Relaxed point defects in PdV2O6 (C2/c)

Each is one defect in a periodic cell, named by the atoms that it adds and removes. Nearby atoms may have rearranged, and its site needn't be the most stable one. Unless it was free, the lattice is the bulk crystal's, which may come from another functional.

One O vacancy (O47Pd8V16, charge +2), relaxed in r2SCAN:
71
Lattice="0.5827 -8.4375 -5.8871 -0.5827 -8.4375 5.8871 -9.5283 0 -5.6764" pbc="T T T"
Pd -9.043 -7.933 -10.072
O -5.638 -8.247 -8.473
V -7.261 -11.717 -7.383
O -7.725 -10.121 -7.234
O -8.073 -7.442 -7.217
O -5.962 -5.782 -7.163
Pd -9.321 -8.974 -7.108
V -6.395 -7.414 -7.094
O -8.017 -12.572 -6.043
O -2.945 -8.786 -5.967
O -7.941 -4.131 -5.953
O -5.903 -8.084 -5.523
V -8.867 -4.634 -4.609
V -7.709 -13.325 -4.436
V -2.459 -9.472 -4.403
O -8.686 -6.26 -4.402
O -8.357 -14.862 -4.338
O -6.048 -13.455 -4.291
Pd -4.567 -12.149 -4.309
O -2.886 -11.106 -4.326
O -0.784 -9.442 -4.257
O -8.162 -9.16 -4.308
O -3.304 -5.222 -4.255
O -8.143 -0.815 -4.32
O -5.821 -10.615 -4.243
V -6.489 -9.078 -4.167
O -1.087 -6.749 -4.222
Pd -4.506 -3.683 -4.174
O -5.759 -2.151 -4.161
V -1.603 -5.169 -4.135
V -6.477 -0.627 -4.149
O -3.249 -8.641 -3.05
O -8.434 -3.841 -3.143
O -8.257 -12.351 -3.043
O -1.205 -13.104 -2.566
O -6.177 -8.338 -2.575
O -1.086 -4.514 -2.532
V -2.964 -16.248 -1.456
V -7.76 -11.7 -1.478
V -2.965 -7.837 -1.487
O -3.662 -6.309 -1.463
O -6.533 -5.829 -1.473
O -3.663 -14.722 -1.4
O -3.379 -11.88 -1.358
O -8.327 -10.138 -1.358
O -8.636 -7.469 -1.436
Pd -4.901 -4.758 -1.426
O -6.157 -3.233 -1.401
O -1.291 -16.102 -1.317
Pd -4.891 -13.155 -1.314
O -1.011 -10.537 -1.341
O -1.298 -7.683 -1.323
V -6.961 -7.455 -1.255
V -1.725 -12.038 -1.191
O -6.096 -11.592 -1.249
Pd -9.907 -8.965 -1.233
V -1.659 -3.598 -1.164
O -3.323 -3.549 -1.24
O -1.037 -2.057 -1.218
O -3.534 -8.784 -0.091
O -6.506 -8.099 0.336
O -1.402 -12.771 0.403
O -1.13 -4.386 0.525
O -3.934 -5.25 1.428
V -3.049 -9.423 1.492
Pd -0.191 -7.936 1.503
O -3.443 -11.059 1.575
O -1.847 -6.867 1.574
O -1.368 -9.485 1.656
V -2.298 -5.265 1.763
O -3.839 -8.608 2.86

One O vacancy (O47Pd8V16, charge +1, atomic moments summing to 1 μB), loosely relaxed in r2SCAN:
71
Lattice="0.5827 -8.4375 -5.8871 -0.5827 -8.4375 5.8871 -9.5283 0 -5.6764" pbc="T T T"
Pd -9.052 -7.931 -10.07
O -5.649 -8.245 -8.455
V -7.249 -11.709 -7.383
O -7.717 -10.114 -7.237
O -8.077 -7.432 -7.21
O -5.956 -5.779 -7.155
Pd -9.318 -8.972 -7.107
V -6.397 -7.409 -7.089
O -8.014 -12.564 -6.044
O -2.944 -8.786 -5.956
O -7.946 -4.122 -5.964
O -5.896 -8.081 -5.518
V -8.859 -4.628 -4.611
V -7.712 -13.319 -4.439
V -2.456 -9.467 -4.394
O -8.683 -6.255 -4.41
O -8.369 -14.851 -4.342
O -6.05 -13.455 -4.29
Pd -4.563 -12.152 -4.305
O -2.888 -11.102 -4.317
O -8.147 -9.165 -4.313
O -3.283 -5.255 -4.281
O -8.18 -0.822 -4.328
O -5.814 -10.618 -4.238
O -0.781 -9.452 -4.247
V -6.479 -9.078 -4.166
O -1.113 -6.789 -4.225
Pd -4.569 -3.692 -4.221
O -5.851 -2.128 -4.191
V -6.513 -0.605 -4.156
V -1.62 -5.195 -4.147
O -8.416 -3.84 -3.143
O -8.26 -12.343 -3.048
O -3.25 -8.642 -3.043
O -1.195 -13.108 -2.569
O -6.175 -8.331 -2.579
O -1.106 -4.535 -2.522
V -2.961 -16.246 -1.451
V -7.76 -11.689 -1.483
V -2.959 -7.838 -1.476
O -8.649 -7.453 -1.451
O -6.533 -5.822 -1.476
O -3.655 -14.716 -1.401
O -3.377 -11.877 -1.375
O -8.32 -10.124 -1.37
O -3.658 -6.309 -1.449
Pd -4.892 -4.755 -1.415
O -6.151 -3.226 -1.386
O -1.287 -16.099 -1.308
Pd -4.886 -13.15 -1.313
O -6.097 -11.587 -1.263
O -1.002 -10.54 -1.342
O -1.29 -7.677 -1.318
V -6.974 -7.443 -1.264
V -1.723 -12.041 -1.194
Pd -9.906 -8.961 -1.237
O -3.318 -3.552 -1.212
V -1.653 -3.606 -1.165
O -1.021 -2.063 -1.21
O -3.514 -8.798 -0.101
O -6.522 -8.081 0.318
O -1.406 -12.794 0.374
O -1.126 -4.394 0.529
O -3.93 -5.253 1.44
V -3.019 -9.429 1.505
Pd -0.187 -7.94 1.501
O -3.409 -11.035 1.595
O -1.855 -6.882 1.58
O -1.325 -9.51 1.675
V -2.292 -5.276 1.764
O -3.832 -8.616 2.888

One Pd vacancy (O48Pd7V16, charge -2), loosely relaxed in r2SCAN:
71
Lattice="0.5827 -8.4375 -5.8871 -0.5827 -8.4375 5.8871 -9.5283 0 -5.6764" pbc="T T T"
O -5.748 -8.501 -8.527
V -7.367 -11.81 -7.398
O -7.979 -10.252 -7.372
O -8.072 -7.481 -7.304
V -6.402 -7.621 -7.171
O -5.777 -6.064 -7.16
O -8.008 -12.706 -6.04
O -2.914 -8.488 -5.981
O -8.062 -4.318 -5.994
O -6.004 -8.418 -5.608
O -8.151 -14.999 -4.459
O -8.258 -1.014 -4.518
V -7.613 -13.488 -4.447
O -3.251 -10.792 -4.363
O -8.329 -9.399 -4.36
V -2.568 -9.249 -4.357
O -8.232 -6.627 -4.359
O -3.305 -5.191 -4.368
V -7.66 -5.051 -4.429
O -5.928 -13.646 -4.251
Pd -4.635 -12.175 -4.307
O -5.996 -5.138 -4.251
Pd -4.604 -3.731 -4.313
O -6.001 -2.362 -4.26
V -6.685 -0.821 -4.263
O -6.118 -10.881 -4.245
V -6.656 -9.293 -4.218
Pd -9.672 -7.964 -4.206
O -1.101 -6.564 -4.163
V -1.619 -5.046 -4.175
O -0.996 -9.433 -4.086
O -8.351 -4.146 -3.076
O -8.329 -12.63 -3.016
O -3.316 -8.34 -2.972
O -6.258 -8.513 -2.676
O -1.172 -12.742 -2.63
O -1.227 -4.258 -2.583
O -3.445 -14.487 -1.459
V -7.952 -11.859 -1.483
Pd 0.114 -8.916 -1.529
V -2.897 -7.581 -1.45
O -8.588 -7.496 -1.457
V -2.828 -16.049 -1.446
Pd -4.908 -13.168 -1.367
O -3.544 -11.743 -1.443
O -8.54 -10.293 -1.439
O -6.335 -6.02 -1.361
O -3.47 -6.004 -1.369
Pd -4.909 -4.661 -1.366
O -6.277 -3.235 -1.363
O -3.547 -3.23 -1.372
O -1.159 -15.91 -1.301
V -1.871 -11.852 -1.252
O -6.28 -11.747 -1.29
O -1.296 -10.282 -1.301
V -6.919 -7.593 -1.293
O -1.228 -7.491 -1.298
Pd -9.937 -8.913 -1.21
V -1.873 -3.363 -1.226
O -1.27 -1.801 -1.248
O -3.555 -8.496 -0.061
O -6.526 -8.358 0.232
O -1.488 -12.623 0.281
O -1.465 -4.133 0.338
O -3.717 -10.859 1.511
V -3.162 -9.277 1.481
O -3.816 -5.133 1.516
O -1.491 -9.395 1.625
O -1.574 -6.615 1.624
V -2.152 -5.04 1.691
O -3.805 -8.399 2.875

One V vacancy (O48Pd8V15, charge -5), loosely relaxed in r2SCAN:
71
Lattice="0.5827 -8.4375 -5.8871 -0.5827 -8.4375 5.8871 -9.5283 0 -5.6764" pbc="T T T"
Pd -9.068 -8.33 -10.069
O -5.679 -8.783 -8.367
V -7.462 -11.785 -7.36
O -7.86 -10.108 -7.187
O -5.764 -11.85 -7.102
Pd -9.318 -8.813 -7.089
O -7.952 -7.404 -7.124
V -6.31 -7.883 -6.987
O -5.452 -6.514 -6.853
O -8.324 -12.695 -6.339
O -3.021 -8.192 -6.177
O -8.073 -4.483 -5.897
O -5.961 -8.687 -5.389
O -3.607 -10.582 -4.799
V -2.83 -9.121 -4.659
O -3.111 -5.093 -4.472
O -1.214 -9.457 -4.423
V -7.575 -5.087 -4.356
Pd -4.568 -3.629 -4.366
Pd -4.693 -12.247 -4.314
O -0.799 -6.641 -4.306
O -7.832 -16.06 -4.236
O -8.448 -9.446 -4.21
Pd -9.603 -7.856 -4.172
O -5.895 -5.064 -4.215
V -1.44 -5.091 -4.223
O -5.969 -2.266 -4.232
O -8.489 -1.482 -4.196
O -6.318 -11.085 -4.122
V -6.756 -9.487 -4.059
O -8.005 -6.725 -4.149
V -6.91 -0.762 -4.132
O -5.595 -13.651 -3.398
O -3.368 -8.262 -3.17
O -8.328 -4.105 -3.127
O -8.626 -12.595 -2.784
O -1.261 -12.457 -2.726
O -1.25 -4.319 -2.618
O -6.255 -8.737 -2.527
V -2.875 -15.815 -1.689
O -3.242 -14.192 -1.723
Pd -4.841 -12.98 -1.729
V -2.895 -7.554 -1.613
O -1.445 -1.695 -1.571
O -3.422 -5.971 -1.525
O -3.62 -3.251 -1.496
V -8.069 -11.9 -1.433
O -1.239 -7.453 -1.404
V -1.948 -3.283 -1.371
O -6.36 -11.805 -1.347
O -8.573 -7.566 -1.346
O -6.229 -6.201 -1.276
Pd -4.935 -4.733 -1.343
V -1.769 -11.731 -1.152
O -8.674 -10.302 -1.186
O -1.2 -10.16 -1.224
V -6.9 -7.741 -1.184
O -3.418 -11.567 -1.099
O -3.638 -8.443 -0.266
O -1.458 -3.847 0.232
O -6.491 -8.535 0.278
O -1.332 -12.551 0.377
V -3.263 -9.108 1.347
O -3.688 -5.041 1.328
O -3.74 -10.695 1.53
O -1.602 -9.109 1.513
O -1.294 -6.306 1.561
V -2.059 -4.816 1.607
O -3.942 -8.114 2.643
O -1.789 -7.407 4.34
Pd -0.485 -8.9 4.377

One V vacancy (O48Pd8V15, charge -4, atomic moments summing to 1 μB), loosely relaxed in r2SCAN:
71
Lattice="0.5827 -8.4375 -5.8871 -0.5827 -8.4375 5.8871 -9.5283 0 -5.6764" pbc="T T T"
Pd -9.034 -8.28 -10.083
O -5.672 -8.711 -8.29
V -7.469 -11.845 -7.308
O -7.936 -10.188 -7.19
O -5.761 -11.841 -7.075
Pd -9.352 -8.862 -7.099
O -7.96 -7.48 -7.097
V -6.299 -7.804 -6.95
O -5.539 -6.335 -6.83
O -8.285 -12.786 -6.278
O -3.048 -8.206 -6.199
O -8.13 -4.493 -5.862
O -5.943 -8.644 -5.388
O -3.567 -10.556 -4.775
V -2.806 -9.089 -4.653
O -1.181 -9.402 -4.467
O -3.167 -5.136 -4.519
O -0.79 -6.597 -4.368
Pd -4.574 -3.626 -4.366
V -7.596 -5.095 -4.326
V -1.487 -5.073 -4.307
O -7.792 -16.017 -4.187
Pd -4.625 -12.183 -4.22
O -8.416 -9.454 -4.202
Pd -9.592 -7.878 -4.186
O -5.918 -5.039 -4.183
O -5.93 -2.218 -4.161
O -8.457 -1.439 -4.208
O -7.998 -6.744 -4.142
V -6.887 -0.725 -4.091
O -6.25 -11.041 -4.031
V -6.728 -9.448 -4.037
O -5.497 -13.579 -3.343
O -3.345 -8.22 -3.18
O -8.346 -4.133 -3.091
O -1.143 -12.496 -2.758
O -8.58 -12.686 -2.743
O -1.265 -4.285 -2.717
O -6.244 -8.679 -2.52
V -2.87 -15.858 -1.692
O -3.264 -14.229 -1.637
V -2.885 -7.529 -1.609
O -1.441 -1.703 -1.593
Pd -4.933 -13.144 -1.459
O -3.517 -11.558 -1.503
O -3.401 -5.946 -1.498
O -3.62 -3.239 -1.523
V -8.089 -11.947 -1.394
O -1.225 -7.452 -1.416
V -1.947 -3.292 -1.424
V -1.867 -11.733 -1.311
O -1.272 -10.174 -1.31
O -8.58 -7.57 -1.343
Pd -4.932 -4.717 -1.318
O -6.37 -11.889 -1.179
O -8.673 -10.338 -1.228
V -6.908 -7.716 -1.159
O -6.231 -6.179 -1.213
O -3.628 -8.429 -0.269
O -1.485 -12.518 0.243
O -1.448 -3.871 0.175
O -6.51 -8.546 0.287
V -3.25 -9.131 1.322
O -3.708 -10.736 1.411
O -3.657 -5 1.391
O -1.591 -9.129 1.487
O -1.307 -6.347 1.508
V -2.008 -4.83 1.567
O -3.938 -8.167 2.645
O -1.792 -7.444 4.341
Pd -0.474 -8.923 4.358

One interstitial O atom (O49Pd8V16, charge -2), relaxed in r2SCAN:
73
Lattice="0.5827 -8.4375 -5.8871 -0.5827 -8.4375 5.8871 -9.5283 0 -5.6764" pbc="T T T"
O -7.72 -9.385 -10.025
O -5.64 -8.521 -8.316
V -7.294 -11.841 -7.143
O -7.935 -10.287 -7.11
O -8.018 -7.547 -7.123
O -5.619 -11.735 -6.984
O -5.794 -6.094 -6.98
V -6.351 -7.659 -6.946
O -2.991 -8.456 -6.139
O -7.995 -12.784 -5.831
O -7.704 -4.196 -5.492
O -5.946 -8.406 -5.375
O -3.35 -5.205 -4.737
V -2.619 -9.225 -4.571
O -3.262 -10.76 -4.489
V -1.679 -5.051 -4.489
O -0.954 -9.373 -4.385
Pd 0.428 -7.955 -4.365
O -1.007 -6.604 -4.394
Pd -4.626 -12.181 -4.286
Pd -4.615 -3.758 -4.291
V -7.633 -13.497 -4.241
O -8.32 -9.406 -4.187
Pd -9.654 -7.947 -4.206
O -8.141 -6.688 -4.171
O -8.23 -15.074 -4.143
O -5.949 -13.632 -4.101
O -6.064 -10.843 -4.092
V -7.512 -5.116 -4.098
V -6.65 -9.285 -4.005
O -6.02 -2.392 -3.964
V -6.629 -0.84 -3.997
O -5.839 -5.235 -3.834
O -3.282 -8.305 -3.205
O -1.514 -4.073 -3.13
O -8.28 -12.48 -3.027
O -1.233 -12.673 -2.753
O -8.281 -4.224 -2.749
O -6.228 -8.534 -2.441
V -2.899 -16.002 -1.631
O -3.556 -14.468 -1.587
O -3.659 -11.693 -1.601
V -2.857 -7.59 -1.627
O -3.345 -6 -1.578
O -1.231 -15.817 -1.485
O -1.393 -10.193 -1.463
O -3.352 -3.356 -1.475
O -1.361 -1.615 -1.491
Pd -5.036 -13.13 -1.384
V -1.982 -11.77 -1.444
Pd 0.138 -8.952 -1.448
O -1.187 -7.507 -1.447
O 0.124 -3.825 -1.429
V -1.597 -3.293 -1.422
O -6.496 -11.856 -1.254
V -8.246 -11.786 -1.284
Pd -4.765 -4.679 -1.307
O -8.461 -10.102 -1.206
Pd -9.948 -8.799 -1.243
O -8.526 -7.405 -1.213
V -6.863 -7.621 -1.056
O -6.164 -6.106 -1.086
O -3.61 -8.425 -0.26
O -1.531 -12.59 0.034
O -1.607 -3.944 0.338
O -6.512 -8.396 0.521
O -3.867 -10.756 1.255
V -3.235 -9.213 1.301
O -1.564 -9.321 1.449
O -3.849 -5.168 1.448
O -1.501 -6.542 1.464
V -2.165 -4.994 1.56
O -3.892 -8.32 2.685

One interstitial Pd atom (O48Pd9V16, charge +2), loosely relaxed in r2SCAN:
73
Lattice="0.5827 -8.4375 -5.8871 -0.5827 -8.4375 5.8871 -9.5283 0 -5.6764" pbc="T T T"
Pd -9.069 -8.025 -10.116
O -5.684 -8.479 -8.445
O -7.919 -10.306 -7.194
O -8.027 -7.554 -7.189
V -7.314 -11.863 -7.113
Pd -9.38 -8.984 -7.119
O -5.837 -6.021 -7.08
O -5.64 -11.736 -7.02
V -6.357 -7.613 -7.033
O -2.908 -8.554 -6.113
O -8.03 -12.735 -5.742
O -8.178 -3.824 -5.649
O -5.912 -8.392 -5.493
Pd -9.586 -2.555 -4.862
V -2.567 -9.312 -4.565
O -3.302 -10.789 -4.549
O -0.818 -9.603 -4.451
O -3.247 -5.222 -4.456
O -8.269 -6.482 -4.447
Pd -4.676 -12.165 -4.286
O -8.298 -9.261 -4.305
O -1.017 -6.739 -4.348
V -1.577 -5.153 -4.294
O -5.997 -5.061 -4.263
V -7.663 -4.946 -4.255
Pd -4.534 -3.733 -4.317
O -8.306 -1.099 -4.316
O -8.227 -15.12 -4.212
V -7.666 -13.535 -4.207
O -5.994 -13.614 -4.059
O -6.15 -10.863 -4.109
V -6.632 -9.251 -4.117
O -5.857 -2.298 -4.123
V -6.579 -0.815 -4.105
O -3.179 -8.425 -3.197
O -8.365 -12.666 -2.804
O -8.278 -4.254 -2.761
O -1.235 -12.77 -2.732
O -1.186 -4.385 -2.722
O -6.224 -8.462 -2.566
O -1.341 -1.75 -1.708
V -2.895 -16.063 -1.636
V -2.893 -7.669 -1.584
O -3.471 -6.099 -1.561
O -3.538 -3.311 -1.579
O -3.538 -14.525 -1.546
O -3.553 -11.764 -1.483
O -8.46 -10.152 -1.5
V -1.874 -3.329 -1.494
V -7.952 -11.739 -1.364
O -1.275 -10.344 -1.393
O -1.228 -7.568 -1.388
O -8.596 -7.438 -1.379
Pd -4.886 -4.738 -1.364
Pd -4.943 -13.161 -1.34
V -1.886 -11.895 -1.305
V -6.929 -7.604 -1.189
O -6.333 -6.045 -1.181
O -6.296 -11.721 -1.15
O -3.606 -8.584 -0.245
O -1.473 -12.692 0.23
O -1.474 -3.866 0.234
O -6.568 -8.36 0.405
V -3.169 -9.288 1.336
O -3.845 -5.09 1.337
O -3.611 -10.91 1.446
Pd -0.144 -7.847 1.375
O -1.576 -6.504 1.374
O -1.498 -9.273 1.464
V -2.189 -4.971 1.566
O -3.877 -8.37 2.681
Pd -0.435 -8.852 4.223
O -1.807 -7.445 4.367

One interstitial Pd atom (O48Pd9V16, charge +1, atomic moments summing to 1 μB), relaxed in r2SCAN:
73
Lattice="0.5827 -8.4375 -5.8871 -0.5827 -8.4375 5.8871 -9.5283 0 -5.6764" pbc="T T T"
Pd -9.075 -7.99 -10.099
O -5.651 -8.455 -8.405
V -7.302 -11.847 -7.159
O -7.91 -10.289 -7.2
O -8.024 -7.541 -7.183
Pd -9.375 -8.975 -7.137
O -5.838 -6.003 -7.054
O -5.63 -11.71 -7.027
V -6.355 -7.597 -7.014
O -2.95 -8.548 -6.133
O -8.015 -12.714 -5.781
O -8.105 -3.978 -5.735
O -5.92 -8.37 -5.466
Pd -9.586 -2.601 -4.858
V -2.597 -9.28 -4.561
O -3.243 -10.811 -4.526
O -3.253 -5.209 -4.478
O -0.88 -9.497 -4.424
O -1.026 -6.708 -4.357
O -8.256 -6.525 -4.398
Pd -4.654 -12.163 -4.287
O -8.294 -9.296 -4.29
V -1.583 -5.125 -4.316
V -7.651 -4.977 -4.284
Pd -4.558 -3.735 -4.317
O -8.277 -1.014 -4.264
O -8.23 -15.087 -4.222
V -7.657 -13.51 -4.24
O -5.982 -5.105 -4.206
O -5.989 -13.602 -4.074
O -6.1 -10.833 -4.097
V -6.629 -9.24 -4.091
O -5.909 -2.314 -4.105
V -6.57 -0.79 -4.076
O -3.247 -8.396 -3.191
O -8.352 -12.64 -2.844
O -8.268 -4.227 -2.8
O -1.226 -12.781 -2.748
O -1.193 -4.369 -2.743
O -6.236 -8.444 -2.537
O -1.339 -1.762 -1.697
V -2.903 -16.073 -1.641
O -3.544 -14.533 -1.559
V -2.9 -7.661 -1.591
O -3.535 -3.306 -1.6
O -3.542 -11.764 -1.507
O -8.463 -10.168 -1.481
O -3.485 -6.095 -1.549
V -1.869 -3.346 -1.473
V -7.936 -11.754 -1.374
O -1.268 -10.335 -1.413
O -1.231 -7.564 -1.412
Pd -4.889 -4.721 -1.36
Pd -4.936 -13.155 -1.349
V -1.874 -11.893 -1.345
O -8.598 -7.45 -1.333
O -6.274 -11.703 -1.179
V -6.93 -7.587 -1.153
O -6.346 -6.022 -1.155
O -3.602 -8.586 -0.251
O -1.47 -12.679 0.202
O -1.522 -4.009 0.19
O -6.537 -8.343 0.427
V -3.167 -9.293 1.328
O -3.647 -10.902 1.422
Pd -0.144 -7.886 1.39
O -1.598 -6.565 1.4
O -3.868 -5.137 1.374
O -1.495 -9.313 1.458
V -2.203 -5.019 1.548
O -3.878 -8.376 2.67
Pd -0.437 -8.871 4.274
O -1.815 -7.462 4.385

One interstitial V atom (O48Pd8V17, charge +5), loosely relaxed in r2SCAN:
73
Lattice="0.5827 -8.4375 -5.8871 -0.5827 -8.4375 5.8871 -9.5283 0 -5.6764" pbc="T T T"
Pd -9.034 -8.059 -10.148
O -5.754 -8.511 -8.431
O -7.971 -10.289 -7.165
O -8.07 -7.515 -7.186
V -7.371 -11.845 -7.144
O -5.693 -11.723 -7.064
O -5.857 -6.003 -7.097
V -6.404 -7.587 -7.021
O -2.858 -8.518 -6.148
O -8.035 -12.746 -5.751
O -8.268 -3.793 -5.65
O -5.981 -8.364 -5.476
V -9.497 -2.193 -5.519
O -0.692 -9.677 -4.674
O -3.279 -10.739 -4.62
V -2.514 -9.284 -4.619
O -3.244 -5.25 -4.458
O -1.002 -6.788 -4.402
O -8.206 -6.534 -4.41
O -8.358 -1.225 -4.384
Pd -4.643 -12.123 -4.325
V -1.574 -5.201 -4.34
V -7.686 -4.957 -4.253
O -6.021 -4.997 -4.282
Pd -4.508 -3.731 -4.31
O -8.222 -15.104 -4.16
V -7.65 -13.523 -4.226
O -8.33 -9.307 -4.185
Pd -9.657 -7.843 -4.23
O -5.979 -13.567 -4.066
O -6.131 -10.844 -4.083
V -6.646 -9.243 -4.091
O -5.796 -2.265 -4.134
V -6.579 -0.821 -4.088
O -3.082 -8.444 -3.227
O -1.221 -12.674 -2.753
O -8.351 -12.615 -2.777
O -8.344 -4.19 -2.836
O -1.204 -4.47 -2.697
O -6.281 -8.483 -2.5
V -2.946 -15.998 -1.698
O -3.588 -14.466 -1.606
V -2.911 -7.688 -1.578
O -3.561 -6.148 -1.56
O -3.578 -11.73 -1.488
O -3.516 -3.42 -1.505
V -1.875 -3.442 -1.502
Pd -4.968 -13.123 -1.356
Pd 0.111 -8.946 -1.406
O -8.638 -7.312 -1.399
Pd -4.949 -4.743 -1.372
O -1.083 -1.846 -1.408
V -1.909 -11.855 -1.304
V -7.983 -11.766 -1.339
O -1.316 -10.297 -1.338
O -1.255 -7.521 -1.347
V -6.971 -7.562 -1.176
O -6.391 -6.005 -1.204
O -6.356 -11.74 -1.096
O -8.735 -10.171 -1.103
O -3.601 -8.635 -0.24
O -1.498 -12.697 0.22
O -1.297 -3.74 0.214
O -6.658 -8.334 0.43
O -3.762 -4.997 1.275
V -3.173 -9.305 1.35
O -1.48 -6.407 1.372
V -2.11 -4.883 1.55
O -3.549 -10.945 1.556
O -1.514 -9.227 1.577
O -3.933 -8.388 2.676
Pd -0.472 -8.697 4.2
O -1.851 -7.312 4.223

One interstitial V atom (O48Pd8V17, charge +4, atomic moments summing to 0.9 μB), loosely relaxed in r2SCAN:
73
Lattice="0.5827 -8.4375 -5.8871 -0.5827 -8.4375 5.8871 -9.5283 0 -5.6764" pbc="T T T"
Pd -9.039 -8.041 -10.117
O -5.737 -8.48 -8.417
V -7.368 -11.842 -7.157
O -7.972 -10.286 -7.161
O -8.07 -7.513 -7.171
O -5.692 -11.715 -7.065
O -5.864 -5.993 -7.08
V -6.399 -7.581 -7.012
O -2.876 -8.504 -6.157
O -8.03 -12.731 -5.76
O -8.228 -3.877 -5.664
O -5.969 -8.368 -5.468
V -9.501 -2.237 -5.471
O -3.272 -10.749 -4.63
O -0.735 -9.638 -4.621
V -2.519 -9.283 -4.628
O -3.249 -5.251 -4.462
O -1.012 -6.773 -4.393
O -8.188 -6.559 -4.409
Pd -4.645 -12.128 -4.322
Pd -9.649 -7.861 -4.253
V -1.579 -5.19 -4.333
V -7.666 -4.979 -4.258
O -6.001 -5.015 -4.26
Pd -4.505 -3.727 -4.305
O -8.317 -1.16 -4.339
O -8.233 -15.076 -4.155
V -7.656 -13.501 -4.221
O -8.323 -9.32 -4.193
O -5.985 -13.568 -4.06
O -6.112 -10.833 -4.07
V -6.641 -9.24 -4.082
O -5.782 -2.241 -4.124
V -6.569 -0.794 -4.086
O -3.107 -8.448 -3.228
O -1.229 -12.684 -2.767
O -8.35 -12.591 -2.781
O -8.336 -4.198 -2.847
O -1.197 -4.455 -2.702
O -6.268 -8.468 -2.501
V -2.948 -16.004 -1.709
O -3.598 -14.473 -1.628
V -2.921 -7.695 -1.59
O -3.579 -6.16 -1.569
O -3.571 -11.735 -1.485
O -3.517 -3.396 -1.532
V -1.871 -3.43 -1.49
Pd -4.971 -13.12 -1.354
Pd 0.109 -8.94 -1.397
O -8.637 -7.329 -1.412
Pd -4.948 -4.737 -1.378
O -1.125 -1.841 -1.411
V -1.904 -11.862 -1.313
V -7.981 -11.759 -1.32
O -1.313 -10.301 -1.329
O -1.264 -7.519 -1.349
V -6.972 -7.552 -1.175
O -6.403 -5.988 -1.201
O -6.345 -11.705 -1.097
O -8.711 -10.178 -1.112
O -3.607 -8.65 -0.253
O -1.496 -12.709 0.203
O -1.33 -3.799 0.212
O -6.635 -8.296 0.433
V -3.174 -9.313 1.339
O -3.783 -5.029 1.279
O -1.486 -6.431 1.36
O -3.544 -10.952 1.543
V -2.132 -4.91 1.541
O -1.512 -9.236 1.557
O -3.935 -8.395 2.658
Pd -0.475 -8.718 4.188
O -1.856 -7.327 4.205

O in place of one V atom (O49Pd8V15, charge -1), loosely relaxed in r2SCAN:
72
Lattice="0.5827 -8.4375 -5.8871 -0.5827 -8.4375 5.8871 -9.5283 0 -5.6764" pbc="T T T"
O -7.686 -9.285 -10.132
Pd -8.884 -7.725 -10.075
O -5.588 -8.683 -8.366
O -8.049 -10.268 -7.367
V -7.491 -11.897 -7.331
O -7.978 -7.57 -7.227
O -5.77 -11.824 -7.075
V -6.318 -7.753 -7.03
O -5.68 -6.213 -7.035
O -8.268 -12.793 -6.233
O -3.02 -8.418 -6.086
O -8.07 -4.499 -5.83
O -6.002 -8.501 -5.445
O -3.19 -10.756 -4.471
V -2.591 -9.165 -4.535
O -3.149 -5.139 -4.499
Pd -4.662 -12.178 -4.362
O -0.909 -9.073 -4.403
O -0.702 -6.312 -4.336
V -7.599 -5.201 -4.32
V -1.496 -4.847 -4.319
Pd -4.621 -3.797 -4.347
O -7.221 -13.862 -4.203
O -8.399 -9.484 -4.237
O -8.125 -6.816 -4.204
O -5.9 -5.267 -4.151
O -6.137 -2.534 -4.151
O -7.633 -15.178 -4.116
O -6.133 -10.916 -4.146
V -6.726 -9.357 -4.073
V -6.59 -0.924 -4.072
O -5.857 -13.823 -3.996
O -3.29 -8.244 -3.201
O -8.339 -4.269 -3.065
O -1.228 -12.654 -2.767
O -8.623 -12.561 -2.683
O -1.286 -4.062 -2.744
O -6.283 -8.633 -2.502
V -2.88 -16.007 -1.597
O -3.458 -14.446 -1.57
O -3.633 -11.714 -1.615
O -1.453 -10.134 -1.56
V -2.88 -7.525 -1.606
Pd 0.102 -8.911 -1.519
O -3.418 -5.946 -1.55
O -3.648 -3.193 -1.497
O -1.22 -15.856 -1.427
Pd -4.976 -13.187 -1.425
V -1.961 -11.727 -1.437
O -1.219 -7.426 -1.432
O -1.433 -1.666 -1.366
V -8.073 -11.882 -1.321
Pd -4.941 -4.698 -1.343
V -1.974 -3.252 -1.343
O -6.341 -11.842 -1.219
O -8.533 -7.544 -1.2
O -8.622 -10.264 -1.099
V -6.867 -7.725 -1.095
O -6.213 -6.192 -1.14
O -3.598 -8.405 -0.24
O -1.554 -12.332 0.172
O -1.531 -4.036 0.19
O -6.419 -8.527 0.45
V -3.266 -9.205 1.323
O -3.893 -10.756 1.354
O -3.834 -5.127 1.393
O -1.607 -9.339 1.492
Pd -0.157 -7.989 1.481
O -1.5 -6.514 1.517
V -2.154 -4.978 1.558
O -3.885 -8.295 2.713
Pd -0.458 -8.884 4.468
